Relaxed point defects in PbMg39O40 (P-1)

Each is one defect in a periodic cell, named by the atoms that it adds and removes. Nearby atoms may have rearranged, and its site needn't be the most stable one. Unless it was free, the lattice is the bulk crystal's, which may come from another functional.

O in place of one Pb atom (Mg39O41, charge -3, atomic moments summing to 0.9 μB), loosely relaxed in r2SCAN:
80
Lattice="3.7947 -1.8976 8.4844 9.4863 0.0001 -0.0001 0.0001 9.4876 0.0005" pbc="T T T"
Mg 2.749 0.906 0.01
O 1.071 2.046 0.046
Mg 5.552 1.967 0.032
Mg 8.562 2.564 0.001
O 3.782 2.886 0.001
O 0.012 4.72 0
Mg 4.733 4.762 0.004
Mg 0.926 6.705 0.002
O 8.487 7.381 0.043
Mg 3.846 7.602 0.014
O 7.202 1.165 0.353
Mg 1.818 8.578 2.036
Mg 4.767 0.03 2.082
O 2.821 0.949 2.129
Mg 10.405 1.849 2.08
Mg 6.632 3.759 2.114
O 4.732 4.75 2.121
Mg 9.486 4.716 2.086
O 7.61 5.636 2.124
Mg 2.842 5.694 2.101
O 0.954 6.644 2.121
Mg 5.752 6.637 2.075
O 3.821 7.586 2.094
Mg 8.569 7.628 2.072
O 6.662 8.53 2.143
Mg 7.613 0.934 2.208
O 5.575 1.962 2.234
O 8.55 2.841 2.174
Mg 3.752 2.868 2.15
O 1.899 3.813 2.152
O 9.471 0.003 2.283
O 5.8 6.582 4.125
Mg 3.818 7.586 4.088
O 4.739 0.016 4.178
Mg 2.853 0.945 4.236
O 9.496 4.742 4.247
O 2.831 5.681 4.176
Mg 7.618 5.68 4.213
Mg 10.452 6.631 4.229
O 1.896 8.537 4.226
Mg 9.468 -0.001 4.259
O 7.564 0.948 4.281
Mg 5.648 1.888 4.283
O 10.431 1.906 4.267
O 3.769 2.863 4.273
Mg 8.543 2.852 4.26
O 6.647 3.788 4.255
Mg 11.391 3.815 4.271
Mg 4.738 4.78 4.258
O 8.548 7.576 4.265
Mg 6.604 8.506 4.261
O 4.102 7.426 5.924
Mg 11.313 -0.91 6.275
O 9.461 0.014 6.349
O 12.308 0.948 6.34
O 7.624 5.673 6.348
O 10.423 6.658 6.34
O 6.664 -0.96 6.375
Mg 7.529 0.943 6.368
O 5.694 1.921 6.356
Mg 10.433 1.907 6.384
Mg 3.784 2.837 6.397
O 8.529 2.848 6.36
Mg 6.642 3.79 6.364
O 11.367 3.774 6.357
O 4.77 4.719 6.375
Mg 9.533 4.767 6.393
Mg 5.76 6.595 6.398
Mg 8.539 7.583 6.395
Mg 4.612 -0.24 6.517
Mg 2.961 5.91 6.511
O 12.503 -1.521 7.624
O 8.486 -1.867 8.48
Mg 5.682 1.923 8.475
O 10.379 1.943 8.479
Mg 11.39 3.738 8.478
O 6.647 3.776 8.483
O 9.464 4.725 8.479
O 5.827 6.555 8.477
Mg 10.723 6.819 8.483

Mg in place of one O atom (Mg40O39Pb, charge +2), loosely relaxed in r2SCAN:
80
Lattice="3.7947 -1.8976 8.4844 9.4863 0.0001 -0.0001 0.0001 9.4876 0.0005" pbc="T T T"
O 7.421 1.052 0.009
Mg 5.644 1.949 -0.001
O 1.035 2.077 0.006
O 3.79 2.882 0.005
Mg 1.897 3.864 0.001
O 9.471 4.756 0.01
O 2.843 5.694 0.002
Pb 9.493 -0.007 0.194
Mg 8.165 7.311 1.883
Mg 2.374 8.566 1.871
Mg 4.837 0.047 2.107
O 2.868 0.975 2.083
O 5.665 1.926 2.135
O 8.539 2.831 2.122
Mg 3.795 2.874 2.123
Mg 6.594 3.777 2.118
O 1.889 3.854 2.14
O 4.72 4.728 2.118
Mg 9.464 4.72 2.106
O 7.517 5.573 2.122
Mg 2.869 5.668 2.115
Mg 5.633 6.56 2.116
O 10.376 6.779 2.097
O 3.91 7.536 2.115
O 6.647 8.546 2.085
Mg 7.491 1.033 2.163
Mg 1 2.024 2.162
Mg 9.854 8.407 3.019
Mg 6.624 -0.933 4.234
O 4.741 0.02 4.197
Mg 2.852 0.959 4.232
O 3.778 2.852 4.237
Mg 8.484 2.956 4.237
O 6.617 3.812 4.241
Mg 4.74 4.744 4.245
O 9.479 4.76 4.218
O 2.847 5.683 4.219
Mg 7.565 5.678 4.246
O 5.724 6.643 4.214
Mg 3.839 7.583 4.202
O 8.557 7.604 4.191
O 1.885 8.535 4.173
O 7.505 1.026 4.281
Mg 5.645 1.936 4.261
O 10.441 1.982 4.275
Mg 1.92 3.799 4.251
Mg 10.498 6.487 4.364
Mg 9.314 0.444 4.593
O 3.785 7.61 6.179
O 6.644 -0.921 6.341
Mg 4.727 0.019 6.329
O 8.525 2.852 6.347
Mg 6.624 3.813 6.344
O 11.373 3.793 6.33
O 7.625 5.695 6.31
Mg 5.71 6.653 6.325
Mg 11.385 -0.932 6.356
O 9.456 0.042 6.426
O 12.315 0.949 6.353
Mg 7.487 1.018 6.429
O 5.659 1.934 6.361
Mg 10.461 1.957 6.417
Mg 3.79 2.854 6.352
Mg 9.482 4.723 6.35
O 4.74 4.765 6.362
Mg 2.862 5.685 6.357
O 10.434 6.656 6.362
Mg 8.53 7.608 6.359
Mg 6.703 -0.882 8.423
Mg 11.324 3.698 8.403
Mg 4.754 4.707 8.438
O 12.176 5.475 8.429
Mg 7.689 5.633 8.382
O 5.949 6.559 8.417
Mg 10.364 6.655 8.428
O 8.544 -1.885 8.478
Mg 12.318 0.989 8.477
O 10.413 1.908 8.477
Mg 8.518 2.842 8.476
O 9.475 4.713 8.465

Mg in place of one O atom (Mg40O39Pb, charge +4), loosely relaxed in r2SCAN:
80
Lattice="3.7947 -1.8976 8.4844 9.4863 0.0001 -0.0001 0.0001 9.4876 0.0005" pbc="T T T"
O 7.479 0.997 0.01
Mg 5.615 1.925 0.042
O 6.615 3.803 0.017
O 9.47 4.764 0.004
O 4.712 9.454 0.032
O 3.734 2.858 0.054
Pb 9.477 0.002 0.27
Mg 2.321 8.177 1.706
Mg 0.965 2.252 1.999
Mg 4.78 -0.049 2.115
O 2.56 0.741 2.086
Mg 7.364 1.056 2.135
O 5.575 1.892 2.123
O 8.518 2.807 2.081
Mg 3.812 2.915 2.125
Mg 6.61 3.819 2.115
O 1.913 3.895 2.132
O 4.759 4.733 2.122
Mg 9.469 4.81 2.105
Mg 2.939 5.639 2.122
O 7.587 5.661 2.131
Mg 5.728 6.584 2.104
O 0.951 6.801 2.07
Mg 8.423 7.434 2.103
O 3.973 7.499 2.103
O 6.708 8.564 2.088
Mg 10.479 -0.014 3.02
O 10.255 1.611 4.069
O 8.619 7.763 4.143
O 4.716 -0.018 4.229
O 7.447 0.994 4.206
O 3.718 2.822 4.203
Mg 8.476 2.86 4.208
O 6.618 3.791 4.214
Mg 1.929 3.894 4.242
O 9.501 4.747 4.187
Mg 4.755 4.754 4.239
Mg 7.577 5.648 4.235
O 2.865 5.726 4.232
O 5.723 6.654 4.243
Mg 10.464 6.682 4.246
Mg 3.83 7.566 4.233
Mg 6.57 8.539 4.219
Mg 2.927 0.94 4.336
Mg 5.627 1.931 4.252
O 1.977 8.501 4.291
Mg 9.012 0.097 4.759
O 6.661 -0.919 6.339
O 8.525 2.81 6.321
Mg 3.764 2.859 6.341
Mg 6.631 3.802 6.311
O 11.356 3.757 6.297
O 4.727 4.741 6.321
Mg 9.507 4.717 6.3
O 7.635 5.685 6.286
Mg 12.316 5.677 6.337
Mg 5.728 6.623 6.307
Mg 11.349 -0.942 6.389
Mg 4.739 0.029 6.36
O 12.291 0.952 6.366
O 5.64 1.932 6.355
Mg 10.409 1.9 6.426
O 10.428 6.653 6.353
Mg 8.531 7.544 6.434
O 9.434 0.009 6.54
Mg 7.441 1.035 6.504
O 3.798 7.602 6.494
Mg 7.723 5.597 8.323
O 5.835 6.547 8.322
Mg 6.676 -0.939 8.432
Mg 12.274 1.027 8.45
Mg 5.688 1.998 8.447
Mg 11.346 3.753 8.439
Mg 4.738 4.675 8.374
O 9.517 4.71 8.438
O 12.274 5.586 8.445
O 4.778 0.14 8.452
Mg 8.547 2.848 8.477
O 6.657 3.812 8.469
Mg 10.379 6.608 8.454

Mg in place of one O atom (Mg40O39Pb, charge -2), loosely relaxed in r2SCAN:
80
Lattice="3.7947 -1.8976 8.4844 9.4863 0.0001 -0.0001 0.0001 9.4876 0.0005" pbc="T T T"
Mg 2.665 0.862 0.045
O 4.699 9.461 0.004
Pb 9.493 -0.007 1.151
Mg 2.04 8.018 1.718
Mg 10.261 2.369 1.759
Mg 4.743 -0.03 2.095
Mg 7.404 1.04 2.124
O 5.673 1.963 2.141
Mg 3.817 2.861 2.114
O 8.44 3.051 2.097
O 1.952 3.826 2.123
Mg 6.597 3.829 2.095
O 4.744 4.724 2.121
Mg 9.406 4.821 2.086
Mg 2.884 5.579 2.112
O 7.513 5.682 2.134
O 1.004 6.431 2.112
Mg 5.658 6.607 2.093
O 3.834 7.486 2.13
Mg 8.361 7.462 2.149
O 6.485 8.48 2.153
O 3.113 1.033 2.302
Mg 1.484 0.458 3.078
Mg 8.552 2.843 4.211
Mg 1.902 3.801 4.234
O 6.641 3.813 4.225
O 9.487 4.731 4.204
O 2.839 5.67 4.222
O 5.668 6.604 4.237
Mg 10.432 6.65 4.21
Mg 3.775 7.57 4.229
O 1.961 -0.934 4.331
O 4.792 -0.002 4.292
O 7.465 0.989 4.28
O 10.527 1.926 4.287
Mg 5.713 1.964 4.26
O 3.848 2.917 4.281
Mg 4.742 4.759 4.259
Mg 7.562 5.647 4.26
O 8.426 7.49 4.291
Mg 6.53 8.484 4.255
Mg 9.086 -0.132 4.357
Mg 3.171 1.077 4.455
O 3.789 7.572 6.217
O 9.34 0.01 6.303
Mg 10.399 1.86 6.322
O 5.704 2.001 6.303
O 8.53 2.83 6.314
O 11.35 3.736 6.283
Mg 6.654 3.829 6.337
O 4.726 4.742 6.324
Mg 9.525 4.721 6.312
O 7.662 5.623 6.288
O 10.405 6.638 6.308
O 6.602 -0.975 6.368
Mg 11.404 -0.988 6.377
Mg 4.72 -0.085 6.421
Mg 7.494 0.962 6.386
O 12.335 0.969 6.375
Mg 3.79 2.895 6.405
Mg 12.314 5.739 6.354
Mg 5.623 6.634 6.368
Mg 8.491 7.539 6.412
O 11.05 -0.789 8.315
O 4.855 0.367 8.305
O 12.13 5.411 8.302
O 5.983 6.366 8.274
Mg 9.338 0.012 8.429
Mg 12.246 0.869 8.403
O 10.375 1.919 8.437
Mg 5.735 2.043 8.379
Mg 8.536 2.83 8.435
Mg 11.305 3.71 8.404
O 9.464 4.679 8.45
Mg 4.575 4.81 8.383
Mg 7.728 5.61 8.358
O 7.582 0.977 8.476
O 13.252 2.875 8.465
O 6.707 3.755 8.458
Mg 10.561 6.699 8.473

Mg in place of one O atom (Mg40O39Pb, charge -4), relaxed in r2SCAN:
80
Lattice="3.7947 -1.8976 8.4844 9.4863 0.0001 -0.0001 0.0001 9.4876 0.0005" pbc="T T T"
Mg 4.718 0.019 2.016
Pb 9.462 -0.007 2.001
O 2.999 1.028 2.025
Mg 7.356 1.154 2.049
O 5.624 1.986 2.014
Mg 3.788 2.879 2.014
O 8.424 3.052 2.026
O 1.914 3.841 2.019
Mg 6.572 3.863 2.012
O 4.696 4.756 2.019
Mg 9.43 4.781 2.017
Mg 2.815 5.654 2.02
O 7.469 5.676 2.012
O 0.987 6.47 2.022
Mg 5.594 6.624 2.014
Mg 8.276 7.41 2.018
O 3.797 7.525 2.02
Mg 2.103 8.406 2.047
O 6.412 8.459 2.019
Mg 1.009 2.153 2.057
Mg 6.622 -0.922 4.127
O 4.721 0.029 4.14
Mg 2.762 0.954 4.106
Mg 8.498 2.869 4.141
O 9.432 4.767 4.145
O 2.819 5.683 4.149
Mg 10.356 6.716 4.103
Mg 5.61 1.955 4.179
O 3.76 2.89 4.151
O 6.575 3.832 4.151
Mg 11.349 3.854 4.181
Mg 4.695 4.754 4.161
Mg 7.528 5.67 4.185
O 5.638 6.621 4.154
Mg 3.805 7.577 4.171
O 2.008 8.481 4.247
O 7.423 1.065 4.281
O 10.439 2.061 4.272
O 8.391 7.481 4.283
Mg 9.357 0.084 4.397
Mg 11.333 -0.917 6.224
Mg 4.722 0.067 6.207
O 2.808 0.994 6.242
O 4.697 4.751 6.25
Mg 9.444 4.767 6.247
Mg 12.261 5.676 6.22
Mg 5.687 6.637 6.237
O 10.376 6.652 6.244
O 3.792 7.585 6.191
O 6.593 -0.921 6.256
O 9.397 0.062 6.313
Mg 7.487 1.002 6.305
O 5.631 1.978 6.258
Mg 10.405 1.956 6.288
Mg 3.741 2.872 6.27
O 8.481 2.885 6.274
Mg 6.587 3.82 6.269
O 11.332 3.818 6.253
O 7.559 5.656 6.259
Mg 8.464 7.572 6.298
Mg 3.713 7.644 8.097
O 11.231 -0.856 8.216
O 4.759 0.155 8.215
O 12.202 5.59 8.229
O 5.794 6.58 8.236
Mg 9.405 0.036 8.341
Mg 5.642 1.965 8.341
Mg 11.319 3.789 8.328
Mg 7.582 5.678 8.335
Mg 6.532 -0.953 8.413
Mg 12.31 0.948 8.389
O 7.545 1.002 8.378
O 10.374 1.94 8.369
Mg 8.484 2.87 8.362
O 13.225 2.874 8.375
O 6.61 3.797 8.372
O 9.424 4.735 8.359
Mg 4.675 4.825 8.419
Mg 10.42 6.679 8.39
O 8.497 7.601 8.372

Mg in place of one O atom (Mg40O39Pb, charge +3, atomic moments summing to 0.6 μB), loosely relaxed in r2SCAN:
80
Lattice="3.7947 -1.8976 8.4844 9.4863 0.0001 -0.0001 0.0001 9.4876 0.0005" pbc="T T T"
O 7.446 1.015 0.004
Mg 5.629 1.922 0.016
O 3.767 2.852 0.028
O 4.723 9.457 0.03
Pb 9.48 -0.008 0.246
Mg 2.216 8.172 1.827
Mg 0.937 2.359 1.895
Mg 4.771 -0.036 2.111
O 2.659 0.853 2.079
O 5.611 1.89 2.13
O 8.516 2.828 2.08
Mg 3.815 2.892 2.117
Mg 6.615 3.812 2.115
O 1.934 3.916 2.117
O 4.761 4.728 2.119
Mg 9.455 4.846 2.106
Mg 2.932 5.628 2.122
O 7.573 5.666 2.129
Mg 5.715 6.589 2.114
O 0.931 6.707 2.076
O 3.924 7.51 2.122
O 6.685 8.549 2.112
Mg 7.416 1.019 2.155
Mg 8.439 7.464 2.155
Mg 10.549 0.308 2.999
O 10.393 1.833 4.145
O 11.352 -0.931 4.201
O 4.715 -0.011 4.223
Mg 5.667 1.931 4.249
O 3.765 2.845 4.215
Mg 8.509 2.853 4.224
Mg 1.906 3.841 4.24
O 6.632 3.783 4.217
Mg 4.747 4.745 4.24
O 9.494 4.732 4.196
O 2.839 5.719 4.226
O 5.691 6.626 4.244
Mg 10.426 6.642 4.238
Mg 3.814 7.557 4.249
Mg 6.541 8.498 4.238
O 7.496 0.956 4.254
Mg 7.575 5.65 4.251
O 8.49 7.556 4.261
Mg 2.979 0.995 4.361
Mg 9.045 -0.113 4.653
O 5.663 1.933 6.334
O 8.531 2.819 6.332
Mg 6.645 3.8 6.317
O 11.36 3.764 6.311
O 4.725 4.741 6.339
Mg 9.498 4.713 6.318
O 7.615 5.651 6.32
Mg 12.304 5.67 6.331
Mg 5.71 6.604 6.326
O 3.774 7.605 6.35
O 6.635 -0.948 6.356
Mg 11.339 -0.945 6.375
Mg 4.751 0.024 6.356
O 12.301 0.944 6.36
Mg 7.49 1.008 6.447
Mg 10.403 1.901 6.373
Mg 3.774 2.872 6.352
O 10.427 6.651 6.352
Mg 8.502 7.496 6.443
O 9.426 -0.004 6.469
Mg 6.681 -0.942 8.44
O 4.802 0.202 8.421
Mg 12.26 1.028 8.43
Mg 5.721 2.003 8.409
Mg 11.34 3.762 8.449
Mg 4.732 4.675 8.401
Mg 7.691 5.597 8.376
O 5.874 6.512 8.383
O 10.41 1.91 8.481
Mg 8.55 2.84 8.471
O 13.265 2.859 8.479
O 6.66 3.792 8.467
O 9.496 4.715 8.456
O 12.253 5.563 8.457
Mg 10.385 6.607 8.467

Mg in place of one O atom (Mg40O39Pb, charge +1, atomic moments summing to 0.5 μB), loosely relaxed in r2SCAN:
80
Lattice="3.7947 -1.8976 8.4844 9.4863 0.0001 -0.0001 0.0001 9.4876 0.0005" pbc="T T T"
O 9.472 4.75 0.005
Pb 9.501 -0.024 0.36
Mg 2.391 8.647 1.825
Mg 8.104 7.353 1.857
Mg 4.831 0.07 2.112
O 2.981 1.022 2.09
O 5.69 1.937 2.141
O 8.548 2.833 2.124
Mg 3.811 2.889 2.125
Mg 6.609 3.777 2.12
O 1.897 3.852 2.142
O 4.718 4.735 2.121
Mg 9.47 4.733 2.104
O 7.513 5.583 2.125
Mg 2.844 5.689 2.116
Mg 5.606 6.574 2.122
O 10.379 6.727 2.099
O 3.869 7.533 2.12
O 6.526 8.5 2.093
Mg 7.499 0.996 2.165
Mg 1.033 2 2.159
Mg 9.857 8.401 2.955
Mg 6.616 -0.939 4.233
O 4.737 0.023 4.213
Mg 2.855 0.959 4.235
O 3.787 2.863 4.242
Mg 8.497 2.942 4.231
O 6.624 3.812 4.238
Mg 4.739 4.749 4.249
O 9.483 4.758 4.219
O 2.841 5.685 4.226
Mg 7.571 5.685 4.242
O 5.716 6.636 4.223
Mg 3.817 7.59 4.207
O 8.568 7.603 4.219
O 11.344 8.536 4.212
O 7.511 1.021 4.293
Mg 5.652 1.934 4.265
O 10.445 1.977 4.281
Mg 1.92 3.802 4.251
Mg 10.488 6.51 4.359
Mg 9.335 0.397 4.573
O 3.784 7.605 6.184
O 6.642 -0.92 6.337
Mg 4.716 0.002 6.349
O 8.526 2.855 6.345
Mg 6.627 3.816 6.34
O 11.368 3.782 6.322
Mg 9.489 4.722 6.346
O 7.635 5.685 6.299
Mg 5.69 6.656 6.337
Mg 11.403 -0.94 6.378
O 9.447 0.05 6.424
Mg 7.495 1.016 6.417
O 12.314 0.956 6.35
O 5.666 1.939 6.354
Mg 10.457 1.946 6.411
Mg 3.792 2.853 6.353
O 4.741 4.755 6.352
Mg 2.868 5.699 6.371
O 10.431 6.651 6.366
Mg 8.53 7.606 6.357
Mg 6.685 -0.873 8.411
Mg 11.325 3.688 8.4
Mg 4.749 4.715 8.437
O 12.178 5.434 8.398
Mg 7.693 5.625 8.375
O 5.969 6.516 8.371
Mg 10.375 6.671 8.425
O 8.541 -1.88 8.466
O 11.207 -0.818 8.474
Mg 9.439 0.056 8.483
O 4.822 0.202 8.466
O 7.59 0.991 8.481
Mg 12.328 0.974 8.478
O 10.409 1.915 8.479
Mg 5.692 1.967 8.482
Mg 8.517 2.843 8.474
O 6.64 3.783 8.48
O 9.47 4.708 8.462

Mg in place of one O atom (Mg40O39Pb, charge -1, atomic moments summing to 0.6 μB), loosely relaxed in r2SCAN:
80
Lattice="3.7947 -1.8976 8.4844 9.4863 0.0001 -0.0001 0.0001 9.4876 0.0005" pbc="T T T"
Mg 2.738 0.88 0.029
O 3.773 2.867 0
O 4.694 9.463 0.008
Pb 9.505 0.012 0.873
Mg 2.081 8.006 1.649
Mg 10.305 2.358 1.885
Mg 4.734 -0.012 2.109
Mg 7.416 1.01 2.117
O 5.665 1.949 2.145
Mg 3.819 2.869 2.126
O 8.459 3 2.102
Mg 6.6 3.819 2.104
O 1.943 3.859 2.132
O 4.747 4.727 2.121
Mg 9.412 4.822 2.09
Mg 2.894 5.59 2.125
O 7.53 5.68 2.14
O 0.965 6.49 2.09
Mg 5.675 6.612 2.103
O 3.849 7.492 2.128
O 6.52 8.5 2.145
Mg 8.398 7.484 2.157
O 3.043 1.051 2.267
Mg 1.436 0.343 3.019
O 10.487 1.89 4.205
Mg 8.524 2.854 4.22
Mg 1.904 3.818 4.242
O 6.636 3.805 4.228
O 9.492 4.731 4.2
O 2.834 5.684 4.222
O 5.676 6.611 4.235
Mg 10.437 6.656 4.223
Mg 3.77 7.577 4.229
O 11.409 -0.934 4.345
O 4.769 0.003 4.273
O 7.471 0.985 4.277
Mg 5.697 1.948 4.26
O 3.826 2.907 4.277
Mg 4.741 4.758 4.254
Mg 7.566 5.657 4.253
O 8.45 7.517 4.279
Mg 6.53 8.497 4.256
Mg 9.098 -0.103 4.413
Mg 3.116 1.065 4.43
O 3.786 7.581 6.214
O 9.346 0.021 6.334
Mg 10.395 1.868 6.328
O 5.686 1.966 6.325
O 8.531 2.83 6.316
O 11.351 3.747 6.295
Mg 6.65 3.819 6.332
O 4.719 4.728 6.314
Mg 9.524 4.722 6.306
O 7.671 5.625 6.275
Mg 5.627 6.635 6.347
O 10.415 6.636 6.335
O 6.602 -0.965 6.374
Mg 11.4 -0.978 6.398
Mg 4.714 -0.069 6.435
Mg 7.492 0.967 6.394
O 12.324 0.975 6.373
Mg 3.782 2.882 6.389
Mg 12.325 5.743 6.376
Mg 8.494 7.541 6.409
O 5.988 6.327 8.238
O 11.052 -0.773 8.349
Mg 7.744 5.602 8.335
Mg 9.342 0.03 8.445
O 4.824 0.326 8.392
Mg 12.239 0.923 8.421
Mg 5.73 2.014 8.406
Mg 8.536 2.833 8.445
Mg 11.314 3.728 8.425
Mg 4.636 4.723 8.357
O 9.483 4.694 8.45
O 12.186 5.439 8.388
O 10.377 1.933 8.451
O 13.248 2.856 8.464
O 6.691 3.748 8.464
Mg 10.505 6.692 8.474

Pb in place of one O atom (Mg39O39Pb2, charge +2), loosely relaxed in r2SCAN:
80
Lattice="3.7947 -1.8976 8.4844 9.4863 0.0001 -0.0001 0.0001 9.4876 0.0005" pbc="T T T"
Mg 5.609 1.937 0.024
O 3.769 2.851 0.029
O 6.61 3.81 -0.001
O 4.738 9.463 0.037
Mg 8.481 7.221 2.015
Mg 2.199 8.198 1.987
Mg 4.757 -0.017 2.115
O 2.669 0.855 2.086
Mg 7.36 1.188 2.111
O 5.581 1.924 2.134
Mg 0.969 2.233 2.072
Mg 3.783 2.871 2.131
O 8.482 2.959 2.102
O 1.948 3.832 2.131
Mg 6.6 3.838 2.125
O 4.747 4.727 2.12
Mg 9.492 4.73 2.114
Mg 2.894 5.595 2.12
O 7.541 5.608 2.124
O 1.029 6.465 2.072
Mg 5.714 6.581 2.114
O 3.946 7.517 2.119
O 6.793 8.58 2.095
Pb 9.582 -0.087 2.374
O 4.742 -0.003 4.187
Mg 2.79 0.924 4.225
O 3.763 2.827 4.227
O 6.624 3.792 4.237
Mg 4.747 4.733 4.237
O 9.491 4.748 4.23
O 2.864 5.683 4.228
O 5.73 6.634 4.218
Mg 10.441 6.654 4.229
Mg 3.845 7.562 4.201
Mg 6.664 8.537 4.228
O 7.524 0.983 4.315
Mg 5.644 1.927 4.26
O 10.413 1.924 4.322
Mg 8.517 2.869 4.258
Mg 11.383 3.8 4.262
Mg 7.602 5.66 4.255
O 8.536 7.6 4.303
O 1.908 8.523 4.269
Mg 9.342 0.121 4.712
O 3.804 7.584 6.203
Mg 11.311 -0.92 6.334
Mg 4.77 0.089 6.27
O 5.674 1.933 6.336
Mg 3.782 2.837 6.339
Mg 6.652 3.786 6.334
O 11.372 3.773 6.334
O 4.746 4.747 6.336
Mg 9.496 4.731 6.333
Mg 12.295 5.599 6.285
O 7.635 5.662 6.328
Mg 5.798 6.581 6.283
O 6.617 -0.955 6.373
O 12.315 0.926 6.356
Mg 7.507 0.991 6.437
Mg 10.432 1.948 6.407
O 8.527 2.841 6.37
O 10.454 6.648 6.374
Mg 8.525 7.548 6.413
O 9.43 0.012 6.533
Pb 3.808 7.6 8.276
O 4.82 0.194 8.415
Mg 5.716 1.969 8.437
Mg 11.342 3.722 8.419
Mg 4.776 4.652 8.427
O 12.256 5.497 8.403
Mg 7.69 5.614 8.413
O 5.892 6.499 8.396
Mg 6.674 -0.949 8.474
O 11.214 -0.848 8.457
Mg 12.298 1.016 8.456
O 3.785 2.839 8.457
Mg 8.535 2.841 8.474
O 6.676 3.771 8.459
O 9.505 4.721 8.475
Mg 10.404 6.622 8.475

Pb in place of one O atom (Mg39O39Pb2, charge +4), loosely relaxed in r2SCAN:
80
Lattice="3.7947 -1.8976 8.4844 9.4863 0.0001 -0.0001 0.0001 9.4876 0.0005" pbc="T T T"
O 3.764 2.834 0.035
Pb 9.49 -0.021 0.163
Mg 8.336 7.279 1.938
Mg 2.264 8.363 1.913
Mg 4.784 -0.035 2.092
O 2.742 0.866 2.086
Mg 7.364 1.05 2.057
O 5.609 1.898 2.09
Mg 1.068 2.113 2.066
O 8.568 2.76 2.06
Mg 3.803 2.862 2.108
Mg 6.554 3.793 2.059
O 1.91 3.874 2.102
O 4.739 4.717 2.088
Mg 9.505 4.763 2.059
Mg 2.927 5.644 2.094
O 7.551 5.562 2.087
Mg 5.679 6.561 2.087
O 10.39 6.794 2.085
O 3.93 7.51 2.08
O 6.741 8.534 2.068
Pb 9.641 -0.361 3.334
Mg 8.43 3.127 4.022
O 4.739 -0.028 4.202
Mg 2.889 0.936 4.22
O 7.47 0.984 4.155
Mg 5.628 1.91 4.221
O 10.474 1.964 4.197
O 3.778 2.827 4.202
Mg 1.942 3.813 4.226
O 6.603 3.801 4.185
Mg 4.742 4.729 4.215
O 9.503 4.757 4.164
O 2.872 5.677 4.209
Mg 7.539 5.674 4.225
O 5.709 6.627 4.215
Mg 3.872 7.53 4.217
O 8.494 7.467 4.19
O 2.03 8.437 4.219
Mg 6.607 8.52 4.223
Mg 10.495 6.525 4.258
Mg 9.037 1.191 5.149
O 8.559 2.711 6.245
O 6.619 -0.974 6.346
Mg 11.336 -0.961 6.334
Mg 4.701 -0.001 6.314
O 2.855 0.923 6.344
O 5.645 1.918 6.334
Mg 3.832 2.864 6.321
Mg 6.634 3.782 6.307
O 11.406 3.79 6.32
O 4.756 4.736 6.324
Mg 9.512 4.723 6.305
Mg 2.851 5.645 6.32
O 7.636 5.632 6.291
Mg 5.749 6.589 6.314
O 10.443 6.624 6.32
Mg 8.543 7.561 6.336
O 9.464 -0.049 6.427
O 3.796 7.571 6.391
Mg 10.688 1.989 6.541
Mg 7.268 0.886 6.596
O 11.244 -0.887 8.444
O 4.827 0.142 8.44
Mg 11.353 3.735 8.433
O 6.665 3.766 8.44
Mg 4.78 4.685 8.392
O 9.5 4.68 8.421
O 12.249 5.52 8.405
Mg 7.691 5.604 8.369
O 5.88 6.52 8.395
Mg 10.374 6.603 8.408
Mg 6.692 -0.997 8.47
Mg 9.419 0.001 8.46
Mg 12.348 0.972 8.47
O 10.436 1.886 8.482
Mg 5.678 1.978 8.479
Mg 8.534 2.819 8.463
O 3.791 2.852 8.474
O 8.538 7.552 8.474

Pb in place of one O atom (Mg39O39Pb2, charge -2), loosely relaxed in r2SCAN:
80
Lattice="3.7947 -1.8976 8.4844 9.4863 0.0001 -0.0001 0.0001 9.4876 0.0005" pbc="T T T"
O 7.252 1.138 0.039
Mg 5.554 1.982 0.02
O 3.787 2.911 0.005
Mg 8.527 2.889 0.024
O 6.599 3.848 0.002
Mg 6.596 8.536 0.027
O 4.707 9.469 0.008
Mg 1.125 2.132 2.016
Mg 8.401 7.337 2.009
Mg 2.107 8.361 1.96
Mg 4.736 0.026 2.115
O 2.996 1.02 2.085
Mg 7.327 1.137 2.078
O 8.47 3.019 2.112
O 1.958 3.839 2.144
Mg 6.615 3.85 2.148
O 4.736 4.749 2.117
Mg 9.49 4.739 2.129
Mg 2.853 5.635 2.127
O 7.541 5.64 2.123
O 1.006 6.477 2.085
Mg 5.673 6.609 2.117
O 3.823 7.51 2.105
O 6.459 8.477 2.095
O 5.619 2.004 2.161
Mg 3.815 2.884 2.152
Pb 9.48 0.004 2.353
Mg 3.828 7.579 4.125
Mg 6.693 -0.939 4.203
O 4.744 0.043 4.193
Mg 2.789 0.917 4.214
Mg 8.563 2.786 4.224
O 9.498 4.74 4.244
O 2.839 5.643 4.207
O 5.773 6.58 4.163
Mg 10.43 6.685 4.225
Mg 5.646 1.929 4.287
O 3.794 2.868 4.264
O 6.63 3.806 4.252
Mg 11.392 3.808 4.287
Mg 4.748 4.757 4.255
Mg 7.61 5.654 4.272
O 7.451 1.022 4.391
O 10.497 2 4.417
O 8.5 7.477 4.442
O 11.464 8.484 4.43
Mg 9.509 -0.054 4.677
O 4.017 7.468 5.956
Mg 4.759 -0.022 6.292
Mg 6.652 3.791 6.337
Mg 9.508 4.733 6.339
Mg 2.873 5.69 6.31
Mg 5.759 6.609 6.289
Mg 11.411 -0.963 6.426
O 6.652 -0.942 6.386
O 12.337 0.936 6.403
Mg 7.519 0.986 6.399
Mg 10.441 1.936 6.413
O 5.668 1.952 6.358
Mg 3.787 2.838 6.365
O 8.532 2.859 6.381
O 11.387 3.796 6.364
O 4.758 4.713 6.352
O 7.623 5.624 6.359
O 10.45 6.634 6.414
Mg 8.509 7.539 6.443
O 9.419 0.041 6.519
Pb 13.196 -1.846 8.319
O 4.909 0.265 8.431
Mg 5.722 2.003 8.432
Mg 11.34 3.715 8.437
O 12.212 5.426 8.427
Mg 7.66 5.622 8.431
O 5.915 6.49 8.382
Mg 6.637 -0.948 8.481
O 3.791 2.844 8.472
Mg 8.529 2.861 8.47
O 6.666 3.776 8.471
Mg 4.736 4.718 8.459
O 9.465 4.711 8.472
